Relaxed surfaces of Ba3BiN (P63/mmc)

Miller indices refer to the conventional cell with roughly a = 7.7 Å, c = 6.7 Å. A slab's termination, or an adsorbate's site, needn't be the most stable one. Unless it was free, the lattice is the bulk crystal's, which may come from another functional.

A (10-10) slab (12 Ba, 4 Bi and 4 N atoms), relaxed in r2SCAN:
20
Lattice="6.719 0 0 0 7.6889 0 0 0 26.8979" pbc="T T F"
Ba 5.039 0 8.06
Bi 5.039 3.844 8.225
Ba 1.68 1.95 9.093
Ba 1.68 5.739 9.093
N 0.021 0 10.018
N 3.339 0 10.018
Ba 5.039 1.813 11.178
Ba 5.039 5.876 11.178
Ba 1.68 0 12.135
Bi 1.68 3.844 12.325
Bi 5.039 0 14.573
Ba 5.039 3.844 14.763
Ba 1.68 2.032 15.72
Ba 1.68 5.657 15.72
N 3.38 3.844 16.88
N 6.698 3.844 16.88
Ba 5.039 1.895 17.805
Ba 5.039 5.794 17.805
Bi 1.68 0 18.673
Ba 1.68 3.844 18.837

A (21-30) slab (30 Ba, 10 Bi and 10 N atoms), relaxed in r2SCAN:
50
Lattice="6.719 0 0 0 20.3428 0 0 0 29.8303" pbc="T T F"
Ba 5.039 0.887 8.085
Ba 1.68 18.924 8.545
Bi 5.039 4.226 9.315
Ba 1.68 2.23 9.625
N 0 0.055 9.785
N 3.359 0.055 9.785
Ba 5.039 7.978 10.449
Ba 5.039 18.226 10.54
Ba 1.68 5.842 10.77
Bi 1.68 16.408 10.93
Ba 5.039 1.405 11.58
Bi 5.039 11.403 11.85
Ba 1.68 19.778 12
Ba 1.68 9.527 12.11
N 0.015 7.272 12.277
N 3.344 7.272 12.277
Ba 5.039 5.218 12.795
Ba 5.039 15.108 12.896
Bi 1.68 2.98 13.211
Ba 1.68 13.253 13.215
Ba 5.039 8.618 13.975
Bi 5.039 19.03 14.07
Ba 1.68 6.6 14.267
Ba 1.68 16.61 14.542
N 0 14.531 14.915
N 3.359 14.531 14.915
Ba 5.039 12.451 15.288
Ba 5.039 2.119 15.563
Bi 1.68 10.031 15.76
Ba 1.68 0.1 15.856
Bi 5.039 5.739 16.619
Ba 5.039 15.808 16.615
Ba 1.68 13.953 16.935
Ba 1.68 3.5 17.036
N 3.375 1.446 17.553
N 6.703 1.446 17.553
Ba 5.039 19.534 17.721
Ba 5.039 9.283 17.83
Bi 1.68 17.658 17.98
Ba 1.68 7.314 18.251
Bi 5.039 12.653 18.9
Ba 5.039 2.877 19.06
Ba 1.68 10.835 19.29
Ba 1.68 0.74 19.381
N 0 8.664 20.046
N 3.36 8.664 20.046
Ba 5.039 6.488 20.205
Bi 1.68 4.492 20.515
Ba 5.039 10.138 21.285
Ba 1.68 7.831 21.746

A (11-20) slab (18 Ba, 6 Bi and 6 N atoms), relaxed in r2SCAN:
30
Lattice="6.719 0 0 0 13.3175 0 0 0 27.1212" pbc="T T F"
Ba 1.68 5.49 8.091
Ba 5.039 7.827 8.091
N 0 6.659 9.596
N 3.359 6.659 9.596
Ba 5.039 4.411 9.905
Ba 1.68 8.906 9.905
Bi 1.68 2.529 9.967
Bi 5.039 10.788 9.967
Ba 1.68 5.665 11.609
Ba 5.039 7.653 11.609
Ba 5.039 0.946 11.676
Ba 1.68 12.371 11.676
N 0 0 13.561
N 3.359 0 13.561
Ba 1.68 2.117 13.561
Bi 5.039 4.475 13.561
Bi 1.68 8.842 13.561
Ba 5.039 11.201 13.561
Ba 5.039 0.946 15.445
Ba 1.68 12.371 15.445
Ba 1.68 5.665 15.512
Ba 5.039 7.653 15.512
Bi 1.68 2.529 17.154
Ba 5.039 4.411 17.216
Ba 1.68 8.906 17.216
Bi 5.039 10.788 17.154
N 0 6.659 17.525
N 3.359 6.659 17.525
Ba 1.68 5.49 19.031
Ba 5.039 7.827 19.031

A (10-11) slab (18 Ba, 6 Bi and 6 N atoms), relaxed in r2SCAN with the first 13 atoms held:
30
Lattice="7.6889 0 0 3.8444 9.4596 0 0 0 29.9888" pbc="T T F"
Ba 5.661 7.528 12.63
Ba 9.717 7.528 12.63
N 0 0 13.067
Ba 1.816 1.931 13.505
Ba 5.873 1.931 13.505
Bi 3.844 5.142 15.038
Ba 7.689 5.056 15.125
N 7.689 2.386 15.432
Ba 3.844 9.176 15.739
Bi 7.689 9.09 15.826
Ba 1.816 2.841 17.359
Ba 5.873 2.841 17.359
N 7.689 4.772 17.797
Ba 3.805 2.565 7.542
N 3.833 4.658 8.476
Ba 5.664 6.378 8.891
Ba 9.7 6.389 8.896
Bi 3.842 0.267 10.263
Ba 7.687 0.372 10.426
N 3.841 7.087 10.592
Ba 3.84 4.245 11.059
Bi 7.687 4.36 11.184
Ba 5.779 6.691 18.052
Ba 9.376 6.736 18.451
Bi 7.649 0.39 19.513
Ba 3.836 0.245 20.074
Bi 3.815 4.298 20.223
N 7.128 7.207 20.228
Ba 7.604 4.439 20.475
Ba 5.065 7.292 21.623
